Relaxed surfaces of ScZr2C2O2 (R-3m)

Miller indices refer to the conventional cell with roughly a = 3.4 Å, c = 25.9 Å. A slab's termination, or an adsorbate's site, needn't be the most stable one. Unless it was free, the lattice is the bulk crystal's, which may come from another functional.

A (0001) slab (2 C, 2 O, 1 Sc and 2 Zr atoms), relaxed in r2SCAN:
7
Lattice="3.395 0 0 -1.6975 2.9401 0 0 0 22.0674" pbc="T T F"
O 0 0 7.456
Zr 1.697 0.98 8.315
C 0 1.96 9.694
Sc 0 0 11.034
C 1.697 0.98 12.373
Zr 0 1.96 13.753
O 0 0 14.611

A (0001) slab with F added as an adsorbate (8 C, 1 F, 8 O, 4 Sc and 8 Zr atoms), relaxed in r2SCAN with the first 16 atoms held:
29
Lattice="6.79 0 0 -3.395 5.8803 0 0 0 22.0674" pbc="T T F"
O 0 0 6.206
O 3.395 0 6.206
O -1.697 2.94 6.206
O 1.697 2.94 6.206
Zr 1.697 0.98 7.065
Zr 5.092 0.98 7.065
Zr 0 3.92 7.065
Zr 3.395 3.92 7.065
C 0 1.96 8.444
C 3.395 1.96 8.444
C -1.697 4.9 8.444
C 1.697 4.9 8.444
Sc 0 0 9.784
Sc 3.395 0 9.784
Sc -1.697 2.94 9.784
Sc 1.697 2.94 9.784
C 1.812 1.12 10.928
C 5.039 0.919 11.276
C -0.115 3.848 11.316
C 3.362 3.829 11.306
O 1.045 0.449 11.786
Zr -0.163 1.977 12.536
Zr 1.563 4.769 12.529
Zr 3.391 1.903 12.6
Zr -1.669 4.58 12.665
O 1.602 2.786 13.422
O -0.124 5.789 13.438
O 5.007 2.756 13.601
F 3.157 5.701 13.758

A (0001) slab (8 C, 8 O, 4 Sc and 8 Zr atoms), relaxed in r2SCAN with the first 16 atoms held:
28
Lattice="6.79 0 0 -3.395 5.8803 0 0 0 22.0674" pbc="T T F"
O 0 0 6.206
O 3.395 0 6.206
O -1.697 2.94 6.206
O 1.697 2.94 6.206
Zr 1.697 0.98 7.065
Zr 5.092 0.98 7.065
Zr 0 3.92 7.065
Zr 3.395 3.92 7.065
C 0 1.96 8.444
C 3.395 1.96 8.444
C -1.697 4.9 8.444
C 1.697 4.9 8.444
Sc 0 0 9.784
Sc 3.395 0 9.784
Sc -1.697 2.94 9.784
Sc 1.697 2.94 9.784
C 1.722 0.994 11.241
C 5.187 1.016 11.232
C 0.007 3.924 11.212
C 3.474 3.984 11.232
Zr -0.112 2.117 12.434
Zr -1.617 4.725 12.435
Zr 1.608 4.848 12.404
O 1.445 0.834 12.728
Zr 3.375 1.949 12.673
O 3.642 0.003 13.477
O -1.682 2.949 13.5
O 1.825 3.152 13.477
